Relaxed structures from a DFT study of a vacancy of Ga in free-standing monolayer GaTe

They can include metastable forms and reference structures, such as a clean host or a free molecule. Learned potentials proposed many of the starting structures, and made any amorphous part.

A slab (Ga71Te72, charge +2, net moment 1 μB), relaxed in r2SCAN+rVV10:
143
Lattice="24.3866 0 0 -12.1933 21.1194 0 0 0 21" pbc="T T F"
Te 0.001 2.429 7.796
Te 4.141 2.303 8.048
Te 20.247 2.302 8.05
Te -2.067 5.95 7.981
Te 2.068 5.95 7.982
Te 8.151 2.337 8.12
Te 12.194 2.346 8.138
Te 16.237 2.337 8.12
Te 6.126 5.879 8.088
Te 10.168 5.868 8.136
Te 14.22 5.867 8.136
Te 18.263 5.877 8.087
Te -4.085 9.419 8.104
Te 0.001 9.438 8.056
Te 4.087 9.421 8.105
Te -2.04 12.923 8.139
Te 2.042 12.923 8.14
Te -6.095 19.934 8.138
Te 6.097 19.933 8.139
Te 8.132 9.405 8.156
Te 12.193 9.399 8.199
Te 16.255 9.403 8.159
Te -6.111 12.938 8.181
Te 6.113 12.939 8.175
Te 10.16 12.942 8.24
Te 14.224 12.942 8.247
Te -4.079 16.434 8.176
Te 0.001 16.429 8.173
Te 4.082 16.434 8.176
Te -8.161 16.492 8.219
Te 8.16 16.49 8.211
Te 12.192 16.474 8.237
Te -2.033 19.944 8.16
Te 2.035 19.944 8.161
Te -10.231 20.044 8.393
Te 10.23 20.042 8.389
Ga -2.045 3.556 9.074
Ga 2.046 3.556 9.074
Ga 0.001 7.071 9.249
Ga 6.121 3.536 9.346
Ga 18.267 3.534 9.347
Ga 4.089 7.058 9.327
Ga 20.299 7.056 9.326
Ga 4.139 0.027 9.447
Ga 8.125 0.003 9.404
Ga 12.194 0.007 9.407
Ga 16.264 0.003 9.404
Ga 20.25 0.024 9.449
Ga -0.002 0.361 9.438
Ga 10.167 3.519 9.398
Ga 14.222 3.518 9.399
Ga 8.138 7.042 9.39
Ga 12.194 7.023 9.411
Ga 16.25 7.038 9.39
Ga -6.095 10.575 9.412
Ga -2.033 10.563 9.366
Ga 2.035 10.564 9.366
Ga 6.098 10.578 9.412
Ga 10.15 10.564 9.432
Ga 14.235 10.561 9.432
Ga -4.056 14.087 9.425
Ga 0.001 14.072 9.405
Ga 4.062 14.086 9.425
Ga -2.036 17.603 9.419
Ga 2.039 17.602 9.419
Ga -8.116 14.131 9.457
Ga 8.116 14.131 9.458
Ga 12.189 14.121 9.475
Ga -6.088 17.622 9.452
Ga 6.092 17.619 9.453
Ga 10.176 17.617 9.535
Ga 14.204 17.618 9.537
Ga 2.058 3.386 11.512
Ga 22.327 3.388 11.511
Ga 0.001 7.002 11.674
Ga 8.124 -0.001 11.834
Ga 12.194 0.006 11.836
Ga 16.265 -0.001 11.834
Ga 6.103 3.521 11.775
Ga 10.159 3.515 11.826
Ga 14.228 3.514 11.826
Ga 18.284 3.518 11.776
Ga 4.05 6.976 11.756
Ga 8.126 7.027 11.818
Ga 12.194 7.012 11.841
Ga 16.262 7.023 11.819
Ga 20.337 6.974 11.755
Ga -6.069 10.526 11.841
Ga -2.022 10.522 11.793
Ga 2.024 10.523 11.793
Ga 6.071 10.53 11.84
Ga 0.002 14.052 11.836
Ga -2.033 17.595 11.85
Ga 2.036 17.594 11.85
Te -0.003 1.499 11.905
Ga 10.143 10.545 11.868
Ga 14.242 10.542 11.869
Ga -8.1 14.098 11.892
Ga -4.047 14.065 11.852
Ga 4.052 14.064 11.852
Ga 8.099 14.099 11.891
Ga 12.189 14.107 11.917
Ga -6.087 17.613 11.881
Ga 6.09 17.61 11.881
Ga -8.098 21.091 11.867
Ga 8.102 21.089 11.87
Ga -10.171 17.628 11.955
Ga 10.166 17.627 11.953
Te -1.958 5.683 12.882
Te 1.958 5.683 12.883
Te 4.004 2.372 12.991
Te 20.384 2.37 12.991
Te 0.001 9.296 13.02
Te 8.106 2.349 13.079
Te 12.194 2.348 13.097
Te 16.281 2.348 13.08
Te 6.074 5.847 13.052
Te 18.315 5.846 13.053
Te 10.149 5.856 13.094
Te 14.238 5.855 13.095
Te -4.022 9.306 13.06
Te 4.024 9.308 13.06
Te 8.106 9.363 13.099
Te 12.193 9.37 13.087
Te 16.281 9.361 13.096
Te -6.069 12.877 13.112
Te -2.021 12.856 13.086
Te 2.023 12.857 13.086
Te 6.071 12.878 13.118
Te 10.143 12.902 13.107
Te 14.241 12.902 13.1
Te -4.054 16.412 13.117
Te 0.001 16.406 13.088
Te 4.056 16.411 13.118
Te -2.033 19.948 13.094
Te 2.035 19.948 13.094
Te -10.162 20.004 13.108
Te 10.157 19.996 13.121
Te -8.106 16.445 13.169
Te 8.106 16.443 13.176
Te 12.191 16.436 13.204
Te -6.073 19.949 13.159
Te 6.074 19.948 13.158

A slab (Ga71Te72, net moment 1 μB), relaxed in r2SCAN+rVV10:
143
Lattice="24.3866 0 0 -12.1933 21.1194 0 0 0 21" pbc="T T F"
Te 0 2.448 7.813
Te -2.07 5.971 7.828
Te 2.07 5.97 7.831
Te 4.133 2.294 7.947
Te 20.253 2.294 7.944
Te 6.12 5.873 8.007
Te 18.266 5.874 8.005
Te -4.095 9.436 8.012
Te 4.095 9.436 8.013
Te 0 9.451 7.961
Te -2.045 12.946 8.045
Te 2.045 12.946 8.045
Te 8.146 2.334 8.057
Te 12.193 2.342 8.064
Te 16.239 2.334 8.055
Te 10.169 5.867 8.054
Te 14.217 5.867 8.053
Te 8.145 9.409 8.056
Te 12.193 9.404 8.078
Te 16.241 9.409 8.055
Te 10.175 12.943 8.126
Te 14.212 12.943 8.126
Te -6.128 12.954 8.09
Te 6.129 12.954 8.091
Te -4.092 16.449 8.109
Te 0 16.443 8.078
Te 4.092 16.448 8.108
Te -6.122 19.937 8.105
Te -2.039 19.946 8.085
Te 2.038 19.946 8.085
Te 6.122 19.937 8.104
Te -8.185 16.501 8.167
Te 8.185 16.5 8.166
Te 12.194 16.479 8.197
Te -10.278 20.066 8.438
Te 10.278 20.066 8.436
Ga 2.087 3.609 9.02
Ga 22.298 3.611 9.018
Ga -0.001 7.06 9.127
Ga -4.067 7.062 9.215
Ga 4.067 7.062 9.217
Ga 12.193 0.002 9.335
Ga 6.094 3.522 9.264
Ga 10.164 3.52 9.319
Ga 14.222 3.52 9.318
Ga 18.292 3.522 9.261
Ga 8.134 7.05 9.295
Ga 12.193 7.046 9.321
Ga 16.252 7.05 9.294
Ga -6.114 10.586 9.311
Ga -2.037 10.58 9.26
Ga 2.038 10.58 9.261
Ga 6.114 10.586 9.312
Ga 10.164 10.574 9.345
Ga 14.222 10.574 9.345
Ga -4.072 14.092 9.341
Ga 0 14.089 9.316
Ga 4.072 14.093 9.341
Ga -2.035 17.604 9.347
Ga 2.036 17.604 9.347
Ga -4.077 21.117 9.34
Ga 4.077 21.117 9.339
Ga 4.116 0.052 9.42
Ga 20.271 0.053 9.417
Ga -8.148 14.122 9.385
Ga 8.149 14.121 9.385
Ga 12.193 14.109 9.417
Ga -6.111 17.614 9.403
Ga 6.111 17.615 9.402
Ga -0.001 0.446 9.549
Ga 10.195 17.611 9.538
Ga 14.192 17.611 9.541
Ga 2.034 3.455 11.434
Ga 22.352 3.457 11.431
Ga -4.026 6.979 11.644
Ga 0 7.012 11.555
Ga 4.026 6.979 11.646
Ga 6.061 3.498 11.693
Ga 10.153 3.514 11.745
Ga 14.233 3.514 11.744
Ga 18.324 3.499 11.691
Ga 8.118 7.03 11.721
Ga 12.193 7.031 11.747
Ga 16.268 7.03 11.72
Ga -2.026 10.542 11.685
Ga 2.027 10.542 11.686
Ga 6.083 10.529 11.737
Ga 18.304 10.528 11.736
Ga 0 14.068 11.743
Ga 12.193 0 11.761
Ga 10.155 10.547 11.771
Ga 14.231 10.547 11.771
Ga -8.118 14.07 11.813
Ga -4.06 14.067 11.766
Ga 4.06 14.067 11.766
Ga 8.119 14.07 11.813
Ga 12.194 14.079 11.845
Ga -6.108 17.599 11.832
Ga -2.031 17.594 11.772
Ga 2.032 17.594 11.772
Ga 6.109 17.6 11.831
Ga -8.185 21.084 11.84
Ga -4.088 21.106 11.769
Ga 4.088 21.107 11.767
Ga 8.184 21.086 11.837
Te -0.003 1.74 11.966
Ga 10.163 17.586 11.957
Ga 14.225 17.587 11.96
Te -1.955 5.741 12.818
Te 1.954 5.741 12.819
Te 3.972 2.391 12.933
Te 20.413 2.393 12.929
Te 6.06 5.85 12.938
Te 18.326 5.85 12.935
Te -4.026 9.316 12.938
Te 0 9.316 12.897
Te 4.027 9.316 12.939
Te 12.193 2.349 13.011
Te 8.095 2.353 12.987
Te 16.292 2.353 12.986
Te 10.147 5.861 12.996
Te 14.239 5.861 12.996
Te 8.111 9.36 13.004
Te 12.193 9.368 13.021
Te 16.275 9.36 13.003
Te -6.07 12.86 13.025
Te -2.021 12.866 12.992
Te 2.022 12.867 12.992
Te 6.071 12.861 13.026
Te -4.049 16.409 13.042
Te 0 16.408 13.023
Te 4.049 16.409 13.042
Te -2.035 19.946 13.025
Te 2.036 19.947 13.024
Te 10.148 12.874 13.06
Te 14.239 12.874 13.059
Te -8.086 16.379 13.129
Te 8.087 16.381 13.128
Te -10.192 19.927 13.1
Te 10.191 19.928 13.098
Te -6.098 19.95 13.086
Te 6.099 19.951 13.084
Te 12.193 16.371 13.187

A slab (Ga71Te72, net moment 1 μB), relaxed in r2SCAN+rVV10:
143
Lattice="24.3866 0 0 -12.1933 21.1194 0 0 0 21" pbc="T T F"
Te 8.058 16.344 7.822
Te 5.992 19.931 7.835
Te 10.079 19.896 7.815
Te 20.337 2.433 7.949
Te 12.274 16.391 7.936
Te 16.242 2.366 8.005
Te 12.198 9.38 8.048
Te 2.005 12.879 8.041
Te 6.069 12.858 8.007
Te 10.167 12.883 8
Te -0.04 16.421 8.042
Te 4.009 16.398 7.957
Te 1.976 19.951 8.01
Te 8.089 2.343 8.123
Te 12.166 2.352 8.054
Te 6.071 5.838 8.123
Te -2.01 5.851 8.102
Te 10.146 5.859 8.075
Te 14.222 5.875 8.051
Te 18.294 5.888 8.055
Te 4.039 9.338 8.085
Te -4.061 9.383 8.081
Te -0.005 9.355 8.106
Te 8.117 9.362 8.05
Te 16.263 9.389 8.06
Te -6.099 12.914 8.08
Te -2.047 12.901 8.074
Te 14.246 12.897 8.05
Te -4.097 16.442 8.104
Te -8.133 16.455 8.098
Te -2.089 19.953 8.088
Te 4.016 2.324 8.191
Te 1.995 5.784 8.163
Te -6.189 19.96 8.16
Te -0.046 2.187 8.44
Te -10.324 19.989 8.433
Ga 20.224 0.004 9.022
Ga 10.113 17.503 9.014
Ga 6.081 17.59 9.125
Ga 8.112 14.069 9.211
Ga 4.044 21.114 9.217
Ga 12.163 0.005 9.31
Ga 10.147 3.518 9.342
Ga 14.215 3.522 9.293
Ga 18.291 3.517 9.263
Ga -4.055 7.033 9.338
Ga 8.118 7.032 9.341
Ga 12.188 7.038 9.317
Ga 16.258 7.043 9.316
Ga 6.083 10.534 9.306
Ga -6.098 10.561 9.33
Ga -2.035 10.558 9.343
Ga 2.026 10.55 9.337
Ga 10.155 10.55 9.289
Ga 14.228 10.557 9.314
Ga -8.133 14.093 9.334
Ga -4.07 14.083 9.343
Ga -0.008 14.078 9.312
Ga 4.05 14.068 9.256
Ga 12.19 14.08 9.256
Ga -2.047 17.602 9.337
Ga 2.013 17.597 9.258
Ga 8.082 -0.002 9.381
Ga 6.068 3.507 9.412
Ga 22.284 3.543 9.423
Ga -0.006 7.023 9.401
Ga 4.037 7.005 9.381
Ga 14.205 17.53 9.409
Ga -6.117 17.607 9.397
Ga 4.037 0.026 9.53
Ga 2.04 3.49 9.542
Ga 11.81 20.9 9.553
Ga 20.382 0.039 11.437
Ga 10.217 17.626 11.426
Ga 16.329 0.001 11.646
Ga 8.163 14.147 11.64
Ga 6.122 17.615 11.553
Ga 12.227 0.006 11.735
Ga 14.24 3.518 11.719
Ga 18.329 3.501 11.693
Ga 12.2 7.045 11.743
Ga 16.268 7.037 11.742
Ga 6.117 10.591 11.731
Ga 10.164 10.574 11.715
Ga 14.228 10.569 11.74
Ga 0.01 14.089 11.739
Ga 4.077 14.097 11.681
Ga 12.194 14.119 11.685
Ga 2.051 17.606 11.683
Ga 8.139 -0.001 11.809
Ga -1.969 3.496 11.843
Ga 6.095 3.522 11.84
Ga 10.174 3.523 11.767
Ga -4.04 7.031 11.766
Ga 0.006 7.034 11.83
Ga 4.067 7.059 11.808
Ga 8.136 7.053 11.766
Ga -6.097 10.563 11.756
Ga -2.028 10.567 11.769
Ga 2.042 10.574 11.762
Ga -8.131 14.106 11.762
Ga -4.06 14.085 11.768
Ga -6.103 17.612 11.825
Ga -2.019 17.605 11.763
Ga -10.162 17.656 11.829
Ga 4.073 0.015 11.949
Ga 2.039 3.533 11.962
Te 10.695 20.239 11.967
Te 8.199 16.556 12.817
Te 6.245 19.944 12.816
Te 20.334 2.248 12.934
Te 16.291 2.326 12.937
Te 10.157 12.946 12.93
Te 6.139 12.977 12.933
Te 4.126 16.464 12.894
Te 12.108 16.479 12.927
Te 2.111 19.95 12.938
Te 12.225 2.347 13.001
Te 18.303 5.836 12.984
Te 10.177 5.878 13.017
Te 14.237 5.86 12.993
Te -4.064 9.389 13.021
Te 0.008 9.415 13.038
Te 4.092 9.437 13.021
Te 8.143 9.417 12.999
Te 12.191 9.402 12.991
Te 16.257 9.387 13.008
Te -6.1 12.912 13.02
Te -2.017 12.92 13.019
Te 2.062 12.94 12.987
Te 14.203 12.932 12.981
Te -4.044 16.425 13.038
Te 0.039 16.44 12.989
Te -1.983 19.949 13.022
Te 0.034 2.334 13.099
Te 8.162 2.354 13.056
Te -2.036 5.872 13.085
Te 2.054 5.935 13.127
Te 6.117 5.896 13.055
Te -8.134 16.426 13.079
Te -6.042 19.935 13.124
Te -10.159 19.976 13.089
Te 4.111 2.377 13.185

A slab (Ga71Te72, net moment 1 μB), relaxed in r2SCAN+rVV10:
143
Lattice="24.3866 0 0 -12.1933 21.1194 0 0 0 21" pbc="T T F"
Te 4.094 2.365 7.911
Te -2.032 5.889 7.907
Te 2.041 5.919 7.914
Te -8.108 16.412 7.901
Te -6.048 19.929 7.915
Te 8.144 2.347 7.996
Te 12.203 2.344 8.023
Te 20.299 2.289 8.007
Te 6.103 5.879 7.996
Te 10.162 5.867 8.015
Te 14.225 5.858 8.019
Te 18.291 5.852 8.016
Te -4.066 9.388 7.996
Te 0.007 9.407 7.987
Te 4.081 9.412 8.012
Te 8.131 9.395 8.021
Te 12.186 9.388 8.018
Te 16.254 9.383 7.998
Te -6.095 12.903 7.995
Te -2.018 12.915 7.996
Te 2.053 12.928 8.024
Te 10.152 12.917 8.05
Te 14.213 12.912 8.012
Te -4.042 16.422 7.985
Te 0.029 16.435 8.024
Te 12.13 16.432 8.003
Te -2.002 19.949 8.012
Te 0.025 2.256 8.134
Te 16.265 2.333 8.053
Te 6.12 12.942 8.059
Te 4.106 16.451 8.082
Te 8.169 16.497 8.115
Te 2.076 19.949 8.061
Te 6.18 19.946 8.117
Te -10.228 20.009 8.119
Te 10.41 20.089 8.623
Ga 4.12 -0.001 9.14
Ga 2.064 3.575 9.149
Ga 6.091 3.517 9.226
Ga 22.329 3.553 9.175
Ga -4.043 7.029 9.238
Ga -0.005 7.037 9.205
Ga 4.055 7.046 9.239
Ga -2.031 10.566 9.249
Ga -8.128 14.102 9.235
Ga -4.059 14.078 9.247
Ga -6.102 17.595 9.2
Ga 14.241 17.56 9.163
Ga -4.063 21.11 9.239
Ga 12.213 0.002 9.288
Ga 16.303 -0.002 9.331
Ga 10.164 3.517 9.271
Ga 14.228 3.517 9.291
Ga 18.31 3.509 9.288
Ga 8.128 7.043 9.27
Ga 12.193 7.039 9.275
Ga 16.259 7.039 9.266
Ga 2.037 10.571 9.262
Ga 6.108 10.576 9.286
Ga 10.159 10.561 9.289
Ga 14.226 10.559 9.264
Ga 18.287 10.558 9.255
Ga 0.007 14.085 9.275
Ga 4.074 14.091 9.312
Ga 8.15 14.118 9.328
Ga 12.194 14.099 9.283
Ga -2.021 17.599 9.263
Ga 2.047 17.602 9.313
Ga 6.12 17.613 9.385
Ga 20.326 0.049 9.459
Ga 10.205 17.576 9.457
Ga 0.283 0.16 9.985
Ga 2.003 3.497 11.574
Ga 22.295 3.54 11.591
Ga -0.01 7.023 11.635
Ga 14.207 17.535 11.579
Ga -6.119 17.6 11.631
Ga -8.17 21.112 11.567
Ga 12.174 0.002 11.714
Ga 6.058 3.497 11.656
Ga 10.144 3.513 11.696
Ga 14.214 3.519 11.716
Ga 18.297 3.514 11.718
Ga -4.045 7.021 11.67
Ga 4.028 7.003 11.669
Ga 8.114 7.028 11.696
Ga 12.187 7.035 11.703
Ga 16.256 7.043 11.691
Ga 6.089 10.542 11.712
Ga 10.155 10.549 11.714
Ga -2.035 10.559 11.674
Ga 2.027 10.555 11.688
Ga 14.228 10.555 11.69
Ga 18.285 10.558 11.681
Ga -8.138 14.107 11.666
Ga -4.068 14.08 11.673
Ga -0.004 14.078 11.702
Ga 4.061 14.077 11.738
Ga 12.192 14.084 11.713
Ga -2.041 17.598 11.688
Ga 2.027 17.598 11.738
Ga -4.117 21.109 11.669
Ga 16.264 -0.001 11.76
Ga 8.13 14.083 11.757
Ga 6.109 17.607 11.812
Ga 20.312 0.024 11.876
Ga 10.174 17.573 11.874
Te -0.092 1.993 12.302
Te -10.532 20.046 12.281
Te 3.996 2.307 12.875
Te 8.089 2.334 12.927
Te -2.008 5.839 12.925
Te 1.981 5.802 12.909
Te 6.065 5.839 12.926
Te 18.296 5.88 12.94
Te -4.062 9.376 12.926
Te -0.007 9.361 12.918
Te 4.042 9.35 12.943
Te -6.107 12.917 12.924
Te -2.043 12.902 12.944
Te 14.239 12.903 12.937
Te -4.094 16.435 12.917
Te -8.146 16.465 12.919
Te -6.186 19.936 12.902
Te -2.077 19.945 12.944
Te 12.173 2.348 12.971
Te 16.251 2.361 12.984
Te 20.335 2.418 13.028
Te 10.147 5.858 12.957
Te 14.224 5.871 12.962
Te 8.119 9.368 12.97
Te 12.196 9.382 12.961
Te 16.259 9.387 12.951
Te 2.018 12.892 12.97
Te 6.087 12.885 12.989
Te 10.17 12.892 12.982
Te -0.021 16.423 12.97
Te 4.047 16.416 13.018
Te 12.261 16.398 13.022
Te 2.009 19.949 12.991
Te 8.108 16.394 13.097
Te 6.062 19.943 13.099
Te 10.122 19.918 13.096

A slab (Ga71Te72, charge +1), relaxed in r2SCAN+rVV10:
143
Lattice="24.3866 0 0 -12.1933 21.1194 0 0 0 21" pbc="T T F"
Te 10.085 19.897 7.782
Te 8.066 16.34 7.854
Te 5.996 19.93 7.862
Te 16.236 2.366 8.014
Te 20.334 2.436 7.97
Te 18.285 5.886 8.046
Te 2.015 12.88 8.042
Te 6.076 12.852 8.018
Te 10.169 12.87 8.009
Te 14.244 12.884 8.042
Te -0.029 16.42 8.042
Te 4.013 16.393 7.96
Te 12.28 16.384 7.963
Te 1.979 19.95 8.021
Te 8.09 2.343 8.149
Te 12.164 2.35 8.072
Te 6.077 5.829 8.15
Te -2.015 5.855 8.119
Te 10.146 5.853 8.099
Te 14.216 5.87 8.061
Te 4.049 9.335 8.1
Te -4.062 9.383 8.066
Te 0.002 9.359 8.11
Te 8.12 9.353 8.07
Te 12.195 9.369 8.059
Te 16.258 9.381 8.058
Te -6.094 12.904 8.065
Te -2.037 12.9 8.061
Te -8.126 16.441 8.114
Te -4.084 16.437 8.108
Te -2.081 19.954 8.101
Te 4.023 2.32 8.214
Te 2.008 5.779 8.198
Te -6.181 19.964 8.193
Te -0.038 2.196 8.426
Te -10.306 19.983 8.422
Ga 10.121 17.523 9.009
Ga 8.052 21.114 9.014
Ga 6.076 17.581 9.134
Ga 16.233 -0.001 9.23
Ga 8.12 14.053 9.225
Ga 12.169 0.004 9.328
Ga 14.211 3.522 9.31
Ga 18.277 3.525 9.269
Ga 12.189 7.033 9.337
Ga 16.251 7.039 9.321
Ga 20.309 7.042 9.33
Ga 6.091 10.531 9.325
Ga 10.159 10.54 9.307
Ga 14.225 10.547 9.318
Ga -2.039 10.56 9.331
Ga 2.035 10.555 9.339
Ga 18.286 10.554 9.32
Ga -4.065 14.069 9.33
Ga -0.002 14.075 9.309
Ga 4.057 14.066 9.265
Ga 12.195 14.058 9.263
Ga 16.257 14.062 9.325
Ga -2.033 17.599 9.339
Ga 2.019 17.594 9.267
Ga 8.1 -0.001 9.401
Ga 6.073 3.502 9.445
Ga 10.15 3.515 9.369
Ga 22.292 3.545 9.42
Ga -0.005 7.033 9.396
Ga 4.054 7.011 9.401
Ga 8.123 7.027 9.368
Ga 14.219 17.526 9.413
Ga -6.103 17.595 9.393
Ga 11.826 20.901 9.508
Ga 4.038 0.02 9.551
Ga 2.04 3.48 9.555
Ga 20.396 0.045 11.438
Ga 10.238 17.631 11.432
Ga 6.12 17.608 11.562
Ga 16.322 0.006 11.659
Ga 14.235 3.519 11.737
Ga 18.312 3.512 11.698
Ga 16.263 7.034 11.747
Ga 10.168 10.563 11.733
Ga 14.227 10.561 11.744
Ga 18.288 10.555 11.746
Ga 0.016 14.086 11.736
Ga 4.084 14.095 11.691
Ga 8.17 14.129 11.655
Ga 12.2 14.095 11.691
Ga 2.058 17.603 11.692
Ga 12.229 0.005 11.754
Ga -1.972 3.501 11.848
Ga 10.175 3.519 11.795
Ga -4.059 7.037 11.756
Ga 0.007 7.039 11.831
Ga 8.139 7.046 11.794
Ga 12.201 7.04 11.764
Ga 4.078 7.054 11.829
Ga -2.032 10.568 11.757
Ga 2.051 10.578 11.765
Ga 6.123 10.584 11.751
Ga -8.127 14.08 11.752
Ga -4.055 14.072 11.756
Ga -6.092 17.602 11.827
Ga -2.006 17.601 11.765
Ga -10.147 17.652 11.841
Ga -4.046 21.117 11.829
Ga 6.092 3.512 11.874
Te 10.745 20.272 11.936
Ga 4.049 0.001 11.975
Ga 2.03 3.502 11.98
Te 8.215 16.56 12.807
Te 6.26 19.947 12.807
Te 20.33 2.254 12.928
Te 10.164 12.94 12.95
Te 4.133 16.462 12.911
Te 12.119 16.47 12.922
Te 12.227 2.341 13.028
Te 16.292 2.327 12.954
Te 18.303 5.84 12.998
Te 10.179 5.873 13.046
Te 14.241 5.858 13.014
Te -4.061 9.391 13.02
Te 0.007 9.422 13.03
Te 4.089 9.435 13.038
Te 8.145 9.413 13.025
Te 12.197 9.399 13.012
Te 16.262 9.385 13.012
Te -6.089 12.903 13.019
Te -2.012 12.916 13.018
Te 2.065 12.941 12.995
Te 14.212 12.924 12.993
Te 6.142 12.976 12.953
Te -4.03 16.41 13.03
Te 0.048 16.432 12.996
Te -1.978 19.937 13.039
Te 2.117 19.944 12.956
Te 0 2.323 13.098
Te 8.161 2.345 13.088
Te -2.046 5.885 13.068
Te 2.044 5.924 13.121
Te 6.115 5.889 13.087
Te -8.118 16.4 13.064
Te -10.182 19.95 13.093
Te -6.043 19.921 13.123
Te 4.098 2.361 13.218

A slab (Ga71Te72, charge +1, net moment 2 μB), relaxed in r2SCAN+rVV10:
143
Lattice="24.3866 0 0 -12.1933 21.1194 0 0 0 21" pbc="T T F"
Te 0.001 2.435 7.793
Te 4.142 2.304 8.029
Te 20.246 2.304 8.032
Te -2.067 5.954 7.956
Te 2.068 5.954 7.956
Te 0.001 9.441 8.04
Te 8.154 2.34 8.109
Te 12.194 2.348 8.125
Te 16.233 2.34 8.108
Te 6.128 5.883 8.076
Te 10.172 5.877 8.121
Te 14.215 5.876 8.122
Te 18.259 5.883 8.075
Te -4.089 9.425 8.095
Te 4.09 9.425 8.095
Te 8.144 9.413 8.131
Te 12.194 9.41 8.148
Te 16.243 9.413 8.131
Te -2.04 12.929 8.12
Te 2.042 12.929 8.12
Te 0.001 16.432 8.139
Te -6.093 19.931 8.131
Te -2.03 19.943 8.138
Te 2.032 19.943 8.137
Te 6.095 19.932 8.132
Te -6.121 12.942 8.16
Te 6.122 12.943 8.16
Te 10.172 12.94 8.183
Te 14.216 12.939 8.183
Te -4.078 16.435 8.158
Te 4.079 16.435 8.157
Te -8.166 16.485 8.196
Te 8.166 16.484 8.195
Te 12.194 16.462 8.202
Te -10.232 20.038 8.39
Te 10.234 20.038 8.387
Ga -2.051 3.565 9.064
Ga 2.053 3.565 9.064
Ga 0.001 7.072 9.232
Ga 6.121 3.537 9.328
Ga 18.266 3.537 9.329
Ga 4.086 7.06 9.309
Ga 20.302 7.06 9.307
Ga -2.034 10.571 9.348
Ga 2.036 10.572 9.348
Ga 4.138 0.027 9.431
Ga 8.132 0.001 9.388
Ga 12.194 0.005 9.392
Ga 16.255 0.002 9.388
Ga 20.252 0.026 9.432
Ga 0 0.364 9.433
Ga 10.169 3.53 9.382
Ga 14.219 3.529 9.382
Ga 8.143 7.057 9.372
Ga 12.194 7.054 9.394
Ga 16.244 7.057 9.372
Ga 6.113 10.58 9.392
Ga 10.166 10.577 9.417
Ga 14.222 10.577 9.417
Ga 18.275 10.58 9.392
Ga -8.143 14.116 9.439
Ga -4.065 14.086 9.407
Ga 0.001 14.082 9.389
Ga 4.067 14.086 9.407
Ga 8.144 14.116 9.44
Ga -6.096 17.609 9.436
Ga -2.031 17.6 9.404
Ga 2.032 17.6 9.404
Ga 6.097 17.609 9.435
Ga 12.194 14.106 9.461
Ga 10.191 17.6 9.518
Ga 14.196 17.599 9.523
Ga 2.055 3.391 11.497
Ga 22.331 3.395 11.497
Ga 0.001 7.004 11.655
Ga 4.048 6.977 11.737
Ga 20.338 6.979 11.735
Ga 8.132 -0.002 11.817
Ga 12.194 0.004 11.818
Ga 16.256 -0.002 11.817
Ga 6.102 3.523 11.756
Ga 10.162 3.526 11.809
Ga 14.226 3.526 11.809
Ga 18.283 3.523 11.757
Ga 8.131 7.042 11.799
Ga 12.194 7.044 11.821
Ga 16.256 7.042 11.799
Ga -2.022 10.531 11.774
Ga 2.024 10.532 11.774
Ga 6.087 10.533 11.819
Ga 18.301 10.533 11.82
Ga 10.159 10.559 11.843
Ga 14.228 10.559 11.843
Ga -4.055 14.064 11.832
Ga 0.001 14.063 11.816
Ga 4.057 14.064 11.832
Ga -2.028 17.593 11.831
Ga 2.029 17.593 11.831
Te -0.001 1.513 11.898
Ga -8.127 14.084 11.868
Ga 8.128 14.084 11.868
Ga 12.194 14.092 11.89
Ga -6.093 17.6 11.864
Ga 6.094 17.6 11.863
Ga 10.18 17.606 11.935
Ga 14.208 17.607 11.939
Ga -8.099 21.091 11.852
Ga 8.103 21.09 11.853
Te -1.957 5.689 12.871
Te 1.957 5.687 12.872
Te 4.004 2.374 12.975
Te 20.383 2.374 12.973
Te 6.077 5.852 13.028
Te 18.311 5.853 13.028
Te -4.027 9.313 13.032
Te 0.001 9.3 13.001
Te 4.028 9.313 13.032
Te 8.109 2.352 13.057
Te 12.194 2.351 13.075
Te 16.278 2.352 13.058
Te 10.154 5.867 13.073
Te 14.234 5.866 13.073
Te 8.118 9.372 13.085
Te 12.194 9.382 13.098
Te 16.269 9.372 13.085
Te -6.079 12.882 13.095
Te -2.022 12.863 13.07
Te 2.023 12.863 13.07
Te 6.08 12.882 13.095
Te 10.154 12.899 13.123
Te 14.233 12.899 13.123
Te -4.052 16.412 13.101
Te 0.001 16.408 13.089
Te 4.053 16.412 13.101
Te -6.069 19.946 13.133
Te -2.03 19.947 13.084
Te 2.032 19.947 13.084
Te 6.071 19.946 13.132
Te -10.148 19.982 13.099
Te 10.149 19.979 13.101
Te -8.108 16.432 13.157
Te 8.109 16.433 13.157
Te 12.193 16.418 13.207
